Relaxed structures from a DFT study of CH2C(CH)NCH adsorbed on Si-terminated CoSi2(111)

They can include metastable forms and reference structures, such as a clean host or a free molecule. Learned potentials proposed many of the starting structures, and made any amorphous part.

A slab (C4Co36H4NSi72), relaxed in rev-vdW-DF2 with the first 54 atoms held:
117
Lattice="11.3475 0 0 -5.6737 9.8272 0 0 0 27.5" pbc="T T F"
Si 0 2.184 6
Si 3.783 2.184 6
Si 7.565 2.184 6
Si -1.891 5.46 6
Si 1.891 5.46 6
Si 5.674 5.46 6
Si -3.782 8.735 6
Si 0 8.735 6
Si 3.783 8.735 6
Co 1.891 1.092 6.772
Co 5.674 1.092 6.772
Co 9.456 1.092 6.772
Co 0 4.368 6.772
Co 3.783 4.368 6.772
Co 7.565 4.368 6.772
Co -1.891 7.643 6.772
Co 1.891 7.643 6.772
Co 5.674 7.643 6.772
Si 0 0 7.544
Si 3.783 0 7.544
Si 7.565 0 7.544
Si -1.891 3.276 7.544
Si 1.891 3.276 7.544
Si 5.674 3.276 7.544
Si -3.783 6.552 7.544
Si 0 6.552 7.544
Si 3.783 6.552 7.544
Si 1.891 1.092 9.088
Si 5.674 1.092 9.088
Si 9.456 1.092 9.088
Si 0 4.368 9.088
Si 3.783 4.368 9.088
Si 7.565 4.368 9.088
Si -1.891 7.643 9.088
Si 1.891 7.643 9.088
Si 5.674 7.643 9.088
Co 0 0 9.861
Co 3.783 0 9.861
Co 7.565 0 9.861
Co -1.891 3.276 9.861
Co 1.891 3.276 9.861
Co 5.674 3.276 9.861
Co -3.783 6.552 9.861
Co 0 6.552 9.861
Co 3.783 6.552 9.861
Si 0 2.184 10.633
Si 3.783 2.184 10.633
Si 7.565 2.184 10.633
Si -1.891 5.46 10.633
Si 1.891 5.46 10.633
Si 5.674 5.46 10.633
Si -3.782 8.735 10.633
Si 0 8.735 10.633
Si 3.783 8.735 10.633
Si -1.878 3.263 12.183
Si 1.927 3.259 12.191
Si 5.709 3.251 12.186
Si -3.759 6.526 12.191
Si 0.012 6.55 12.198
Si 3.815 6.523 12.185
Si -5.648 9.81 12.187
Si -1.86 9.813 12.192
Si 1.913 9.817 12.184
Co 0.03 2.175 12.93
Co 5.698 5.428 12.945
Co 1.907 5.452 12.914
Co -3.758 8.72 12.934
Co 3.809 8.703 12.92
Co 3.82 2.163 12.951
Co 7.582 2.167 12.974
Co -1.876 5.447 12.957
Co 0.02 8.737 12.961
Si 1.912 1.079 13.698
Si 9.477 1.075 13.653
Si 0.012 4.356 13.693
Si 3.792 4.354 13.682
Si 7.583 4.352 13.745
Si -1.872 7.628 13.723
Si 1.908 7.633 13.697
Si 5.697 7.618 13.693
Si 5.695 1.09 13.773
Si 1.887 5.461 15.215
Si -3.769 8.728 15.238
Si 3.832 8.694 15.211
Si 0.018 2.175 15.251
Si 3.793 2.153 15.258
Si 7.573 2.205 15.293
Si -1.902 5.425 15.294
Si 5.676 5.424 15.254
Si 0.017 8.764 15.274
Co 9.464 1.065 15.914
Co 1.902 1.079 16.006
Co 0.015 4.366 15.987
Co 3.753 4.364 15.97
Co -1.857 7.643 16.034
Co 1.902 7.642 16.001
Co 5.69 7.614 16.004
Co 7.567 4.382 16.094
Co 5.676 1.133 16.197
Si 1.966 9.778 16.646
Si 1.877 3.275 16.659
Si 0.023 6.534 16.663
Si 3.78 6.543 16.654
Si -3.759 6.603 16.652
Si -1.932 9.809 16.692
Si 5.668 9.817 16.65
Si -1.801 3.241 16.788
Si 5.525 3.318 16.802
C 6.793 3.904 17.991
C 6.478 0.842 18.052
C 7.698 2.89 18.55
H 6.637 4.792 18.614
H 5.986 0.098 18.699
N 7.292 1.66 18.725
C 9.13 3.215 18.714
H -2.038 4.237 19.079
H 9.708 2.464 19.266

A slab (C4Co36H4NSi72), relaxed in rev-vdW-DF2 with the first 54 atoms held:
117
Lattice="11.3475 0 0 -5.6737 9.8272 0 0 0 27.5" pbc="T T F"
Si 0 2.184 6
Si 3.783 2.184 6
Si 7.565 2.184 6
Si -1.891 5.46 6
Si 1.891 5.46 6
Si 5.674 5.46 6
Si -3.782 8.735 6
Si 0 8.735 6
Si 3.783 8.735 6
Co 1.891 1.092 6.772
Co 5.674 1.092 6.772
Co 9.456 1.092 6.772
Co 0 4.368 6.772
Co 3.783 4.368 6.772
Co 7.565 4.368 6.772
Co -1.891 7.643 6.772
Co 1.891 7.643 6.772
Co 5.674 7.643 6.772
Si 0 0 7.544
Si 3.783 0 7.544
Si 7.565 0 7.544
Si -1.891 3.276 7.544
Si 1.891 3.276 7.544
Si 5.674 3.276 7.544
Si -3.783 6.552 7.544
Si 0 6.552 7.544
Si 3.783 6.552 7.544
Si 1.891 1.092 9.088
Si 5.674 1.092 9.088
Si 9.456 1.092 9.088
Si 0 4.368 9.088
Si 3.783 4.368 9.088
Si 7.565 4.368 9.088
Si -1.891 7.643 9.088
Si 1.891 7.643 9.088
Si 5.674 7.643 9.088
Co 0 0 9.861
Co 3.783 0 9.861
Co 7.565 0 9.861
Co -1.891 3.276 9.861
Co 1.891 3.276 9.861
Co 5.674 3.276 9.861
Co -3.783 6.552 9.861
Co 0 6.552 9.861
Co 3.783 6.552 9.861
Si 0 2.184 10.633
Si 3.783 2.184 10.633
Si 7.565 2.184 10.633
Si -1.891 5.46 10.633
Si 1.891 5.46 10.633
Si 5.674 5.46 10.633
Si -3.782 8.735 10.633
Si 0 8.735 10.633
Si 3.783 8.735 10.633
Si -1.87 3.267 12.185
Si 1.919 3.266 12.189
Si 5.71 3.267 12.187
Si -3.762 6.532 12.185
Si 0.004 6.529 12.189
Si 3.819 6.533 12.192
Si -5.649 9.816 12.187
Si -1.863 9.815 12.186
Si 1.925 9.818 12.186
Co 0.027 2.178 12.944
Co 7.596 2.168 12.942
Co 1.906 5.457 12.924
Co -3.761 8.73 12.947
Co 0.031 8.722 12.92
Co 3.809 8.72 12.931
Co 3.809 2.172 12.951
Co -1.887 5.438 12.976
Co 5.702 5.444 12.975
Si 1.909 1.084 13.698
Si 5.697 1.082 13.686
Si 9.48 1.082 13.69
Si 0.013 4.363 13.699
Si 3.793 4.364 13.677
Si -1.871 7.633 13.662
Si 1.914 7.637 13.698
Si 5.696 7.629 13.698
Si 7.572 4.344 13.76
Si 0.039 2.172 15.245
Si 7.61 2.159 15.245
Si 1.871 5.472 15.229
Si 0.034 8.732 15.222
Si 3.807 8.732 15.239
Si 3.794 2.185 15.268
Si -1.939 5.422 15.31
Si 5.712 5.427 15.32
Si -3.768 8.737 15.263
Co 3.74 4.398 15.948
Co -1.86 7.651 15.927
Co 1.913 1.089 16.017
Co 5.698 1.074 15.976
Co 9.499 1.095 15.986
Co -0.008 4.373 15.999
Co 1.911 7.649 16.009
Co 5.696 7.628 15.991
Co 7.517 4.277 16.099
Si 1.876 3.294 16.636
Si 0.01 6.565 16.637
Si 3.783 6.569 16.65
Si -1.862 9.81 16.633
Si 7.588 0.001 16.651
Si 5.562 3.226 16.695
Si -3.741 6.6 16.738
Si 5.681 9.809 16.659
Si -1.797 3.266 16.791
C 8.159 3.566 17.982
H 7.724 2.599 18.276
C 7.436 4.662 18.518
C 5.374 3.596 18.567
C -3.47 6.084 18.578
H -2.403 6.187 18.821
N 6.242 4.344 19.148
H 4.534 3.202 19.156
H 7.264 6.665 19.278

A slab (C4Co36H4NSi72), relaxed in rev-vdW-DF2 with the first 54 atoms held:
117
Lattice="11.3475 0 0 -5.6737 9.8272 0 0 0 27.5" pbc="T T F"
Si 0 2.184 6
Si 3.783 2.184 6
Si 7.565 2.184 6
Si -1.891 5.46 6
Si 1.891 5.46 6
Si 5.674 5.46 6
Si -3.782 8.735 6
Si 0 8.735 6
Si 3.783 8.735 6
Co 1.891 1.092 6.772
Co 5.674 1.092 6.772
Co 9.456 1.092 6.772
Co 0 4.368 6.772
Co 3.783 4.368 6.772
Co 7.565 4.368 6.772
Co -1.891 7.643 6.772
Co 1.891 7.643 6.772
Co 5.674 7.643 6.772
Si 0 0 7.544
Si 3.783 0 7.544
Si 7.565 0 7.544
Si -1.891 3.276 7.544
Si 1.891 3.276 7.544
Si 5.674 3.276 7.544
Si -3.783 6.552 7.544
Si 0 6.552 7.544
Si 3.783 6.552 7.544
Si 1.891 1.092 9.088
Si 5.674 1.092 9.088
Si 9.456 1.092 9.088
Si 0 4.368 9.088
Si 3.783 4.368 9.088
Si 7.565 4.368 9.088
Si -1.891 7.643 9.088
Si 1.891 7.643 9.088
Si 5.674 7.643 9.088
Co 0 0 9.861
Co 3.783 0 9.861
Co 7.565 0 9.861
Co -1.891 3.276 9.861
Co 1.891 3.276 9.861
Co 5.674 3.276 9.861
Co -3.783 6.552 9.861
Co 0 6.552 9.861
Co 3.783 6.552 9.861
Si 0 2.184 10.633
Si 3.783 2.184 10.633
Si 7.565 2.184 10.633
Si -1.891 5.46 10.633
Si 1.891 5.46 10.633
Si 5.674 5.46 10.633
Si -3.782 8.735 10.633
Si 0 8.735 10.633
Si 3.783 8.735 10.633
Si 9.478 3.235 12.194
Si 1.908 3.271 12.189
Si 5.69 3.259 12.189
Si -3.751 6.547 12.19
Si 0.022 6.528 12.189
Si 3.802 6.54 12.188
Si -5.645 9.821 12.193
Si -1.867 9.819 12.183
Si 1.909 9.81 12.182
Co 3.784 2.178 12.935
Co -1.87 5.418 12.928
Co 1.912 5.455 12.942
Co 5.7 5.453 12.932
Co 0.019 8.713 12.931
Co 3.8 8.727 12.932
Co 0.035 2.168 12.957
Co 7.574 2.157 12.957
Co -3.754 8.743 12.965
Si 5.669 1.067 13.707
Si 9.477 1.081 13.703
Si 7.575 4.345 13.704
Si 0.028 4.355 13.727
Si 3.803 4.364 13.709
Si -1.872 7.615 13.676
Si 1.914 7.641 13.714
Si 5.688 7.639 13.699
Si 1.912 1.09 13.781
Si 3.783 2.204 15.213
Si -1.886 5.394 15.233
Si 5.689 5.491 15.233
Si 0.035 8.691 15.226
Si 3.825 8.723 15.234
Si 7.538 2.135 15.267
Si 0.05 2.17 15.278
Si 1.922 5.484 15.254
Si -3.769 8.748 15.275
Co 5.555 1.011 16.017
Co 9.472 1.094 15.997
Co 7.559 4.32 16.013
Co 0.025 4.364 16.039
Co 3.826 4.36 16.018
Co -1.881 7.549 15.957
Co 1.925 7.689 16.034
Co 5.703 7.657 16.012
Co 1.949 1.148 16.187
Si -0.006 0.016 16.678
Si -1.883 3.274 16.683
Si 5.699 3.304 16.74
Si 1.913 3.359 16.72
Si 7.571 6.505 16.658
Si 0.031 6.552 16.675
Si 3.795 6.551 16.698
Si -1.93 9.615 16.675
Si 7.624 0.051 16.803
C 6.186 0.626 17.886
N 5.459 1.825 17.874
C 3.17 0.825 18.069
H 0.052 9.687 18.53
C 4.15 1.786 18.569
H 2.447 0.486 18.816
C 4 2.65 19.592
H 4.821 3.291 19.916
H 3.052 2.716 20.125

A slab (C4Co36H4NSi72), relaxed in rev-vdW-DF2 with the first 54 atoms held:
117
Lattice="11.3475 0 0 -5.6737 9.8272 0 0 0 27.5" pbc="T T F"
Si 0 2.184 6
Si 3.783 2.184 6
Si 7.565 2.184 6
Si -1.891 5.46 6
Si 1.891 5.46 6
Si 5.674 5.46 6
Si -3.782 8.735 6
Si 0 8.735 6
Si 3.783 8.735 6
Co 1.891 1.092 6.772
Co 5.674 1.092 6.772
Co 9.456 1.092 6.772
Co 0 4.368 6.772
Co 3.783 4.368 6.772
Co 7.565 4.368 6.772
Co -1.891 7.643 6.772
Co 1.891 7.643 6.772
Co 5.674 7.643 6.772
Si 0 0 7.544
Si 3.783 0 7.544
Si 7.565 0 7.544
Si -1.891 3.276 7.544
Si 1.891 3.276 7.544
Si 5.674 3.276 7.544
Si -3.783 6.552 7.544
Si 0 6.552 7.544
Si 3.783 6.552 7.544
Si 1.891 1.092 9.088
Si 5.674 1.092 9.088
Si 9.456 1.092 9.088
Si 0 4.368 9.088
Si 3.783 4.368 9.088
Si 7.565 4.368 9.088
Si -1.891 7.643 9.088
Si 1.891 7.643 9.088
Si 5.674 7.643 9.088
Co 0 0 9.861
Co 3.783 0 9.861
Co 7.565 0 9.861
Co -1.891 3.276 9.861
Co 1.891 3.276 9.861
Co 5.674 3.276 9.861
Co -3.783 6.552 9.861
Co 0 6.552 9.861
Co 3.783 6.552 9.861
Si 0 2.184 10.633
Si 3.783 2.184 10.633
Si 7.565 2.184 10.633
Si -1.891 5.46 10.633
Si 1.891 5.46 10.633
Si 5.674 5.46 10.633
Si -3.782 8.735 10.633
Si 0 8.735 10.633
Si 3.783 8.735 10.633
Si -1.848 3.255 12.19
Si 1.899 3.274 12.189
Si 5.691 3.263 12.182
Si -3.752 6.539 12.197
Si 0.021 6.535 12.184
Si 3.807 6.542 12.182
Si -5.63 9.788 12.206
Si -1.892 9.808 12.179
Si 1.919 9.803 12.183
Co 0.031 2.148 12.947
Co 3.776 2.173 12.921
Co 7.601 2.171 12.926
Co -1.864 5.443 12.942
Co 5.691 5.449 12.938
Co -0.004 8.72 12.916
Co 1.907 5.463 12.954
Co -3.744 8.702 12.996
Co 3.811 8.718 12.956
Si 5.682 1.088 13.623
Si 1.914 1.062 13.747
Si 9.473 1.076 13.73
Si 0.023 4.343 13.709
Si 3.792 4.361 13.685
Si 7.581 4.359 13.698
Si 5.691 7.626 13.744
Si 1.897 7.657 13.704
Si -1.858 7.613 13.779
Si 3.767 2.218 15.219
Si 7.605 2.184 15.237
Si -1.88 5.416 15.243
Si 5.716 5.427 15.237
Si 0 8.778 15.182
Si 0.052 2.115 15.266
Si 1.907 5.483 15.256
Si -3.719 8.659 15.335
Si 3.801 8.709 15.272
Co 5.655 1.142 15.872
Co 0.043 4.292 16.009
Co 7.599 4.348 16.011
Co 3.778 4.387 15.984
Co 1.86 7.772 16.015
Co 1.962 1.01 16.076
Co 9.48 1.069 16.052
Co 5.653 7.586 16.064
Co -1.76 7.55 16.172
Si 5.668 3.283 16.619
Si -1.863 3.249 16.694
Si 1.924 3.228 16.682
Si 0.02 6.365 16.722
Si 7.568 6.509 16.703
Si 5.684 9.792 16.706
Si 3.902 0.013 16.794
Si 7.506 0.172 16.778
Si 3.737 6.481 16.828
N 1.056 7.336 17.928
C 2.474 7.381 17.9
C -1.119 8.447 17.951
C 0.304 8.445 18.357
H 2.904 8.158 18.541
C 1.01 9.633 18.732
H -1.807 8.294 18.797
H 6.044 0.654 18.983
H 1.879 9.552 19.393

A slab (C4Co36H4NSi72), relaxed in rev-vdW-DF2 with the first 54 atoms held:
117
Lattice="11.3475 0 0 -5.6737 9.8272 0 0 0 27.5" pbc="T T F"
Si 0 2.184 6
Si 3.783 2.184 6
Si 7.565 2.184 6
Si -1.891 5.46 6
Si 1.891 5.46 6
Si 5.674 5.46 6
Si -3.782 8.735 6
Si 0 8.735 6
Si 3.783 8.735 6
Co 1.891 1.092 6.772
Co 5.674 1.092 6.772
Co 9.456 1.092 6.772
Co 0 4.368 6.772
Co 3.783 4.368 6.772
Co 7.565 4.368 6.772
Co -1.891 7.643 6.772
Co 1.891 7.643 6.772
Co 5.674 7.643 6.772
Si 0 0 7.544
Si 3.783 0 7.544
Si 7.565 0 7.544
Si -1.891 3.276 7.544
Si 1.891 3.276 7.544
Si 5.674 3.276 7.544
Si -3.783 6.552 7.544
Si 0 6.552 7.544
Si 3.783 6.552 7.544
Si 1.891 1.092 9.088
Si 5.674 1.092 9.088
Si 9.456 1.092 9.088
Si 0 4.368 9.088
Si 3.783 4.368 9.088
Si 7.565 4.368 9.088
Si -1.891 7.643 9.088
Si 1.891 7.643 9.088
Si 5.674 7.643 9.088
Co 0 0 9.861
Co 3.783 0 9.861
Co 7.565 0 9.861
Co -1.891 3.276 9.861
Co 1.891 3.276 9.861
Co 5.674 3.276 9.861
Co -3.783 6.552 9.861
Co 0 6.552 9.861
Co 3.783 6.552 9.861
Si 0 2.184 10.633
Si 3.783 2.184 10.633
Si 7.565 2.184 10.633
Si -1.891 5.46 10.633
Si 1.891 5.46 10.633
Si 5.674 5.46 10.633
Si -3.782 8.735 10.633
Si 0 8.735 10.633
Si 3.783 8.735 10.633
Si 3.809 0.004 12.182
Si 5.686 3.248 12.183
Si 9.466 3.232 12.194
Si 1.917 3.257 12.189
Si -3.732 6.528 12.188
Si 3.811 6.53 12.184
Si 0.03 6.563 12.192
Si -5.64 9.812 12.188
Si 1.909 9.815 12.189
Co 0.019 2.164 12.936
Co -1.833 5.416 12.931
Co 5.718 5.445 12.925
Co 1.902 5.453 12.929
Co -3.749 8.722 12.935
Co 3.804 8.719 12.923
Co 3.797 2.168 12.975
Co 7.558 2.152 12.973
Co 0.018 8.759 12.973
Si 9.472 1.079 13.709
Si 0.053 4.332 13.748
Si 3.804 4.366 13.685
Si 7.597 4.35 13.69
Si -1.867 7.616 13.665
Si 1.906 7.638 13.704
Si 5.692 7.633 13.69
Si 1.906 1.079 13.751
Si 5.665 1.097 13.811
Si 0.018 2.146 15.247
Si -1.802 5.374 15.238
Si 1.916 5.476 15.242
Si 5.724 5.462 15.22
Si -3.769 8.71 15.224
Si 3.791 8.742 15.213
Si 7.547 2.147 15.289
Si 3.78 2.212 15.258
Si 0.024 8.767 15.283
Co -1.854 7.547 15.94
Co 9.449 1.087 16.021
Co 7.622 4.349 15.988
Co 3.796 4.483 15.998
Co 5.698 7.641 16.005
Co 1.886 7.669 16.017
Co 1.857 1.076 16.118
Co 0.118 4.301 16.1
Co 5.599 1.139 16.262
Si -3.768 6.53 16.627
Si -1.848 3.278 16.7
Si 5.754 3.386 16.74
Si 0.025 6.512 16.684
Si 3.785 6.648 16.652
Si -1.937 9.619 16.657
Si 1.913 9.825 16.708
Si 5.618 9.793 16.674
Si 2.011 3.219 16.874
C 2.78 0.688 17.942
C 4.386 4.006 17.875
N 3.38 3.01 18.193
C 3.761 1.74 18.33
C 5.154 1.344 18.443
H 4.56 4.773 18.639
H 2.207 0.2 18.737
H 5.282 0.327 18.83
H 5.834 2.047 18.94
